Relaxed crystal structures

HfSb (P63/mmc), relaxed in r2SCAN:
{"group": "P6_3/mmc", "cell": {"a": 4.193, "c": 6.524}, "sites": [["Hf", "2a", 0, 0, 0], ["Sb", "2c", "1/3", "2/3", 0.25]]}

TiSb (P6/mmm), relaxed in r2SCAN:
{"group": "P6/mmm", "cell": {"a": 5.776, "c": 4.531}, "sites": [["Ti", "3f", 0.5, 0, 0], ["Sb", "1a", 0, 0, 0], ["Sb", "2d", "1/3", "2/3", 0.5]]}
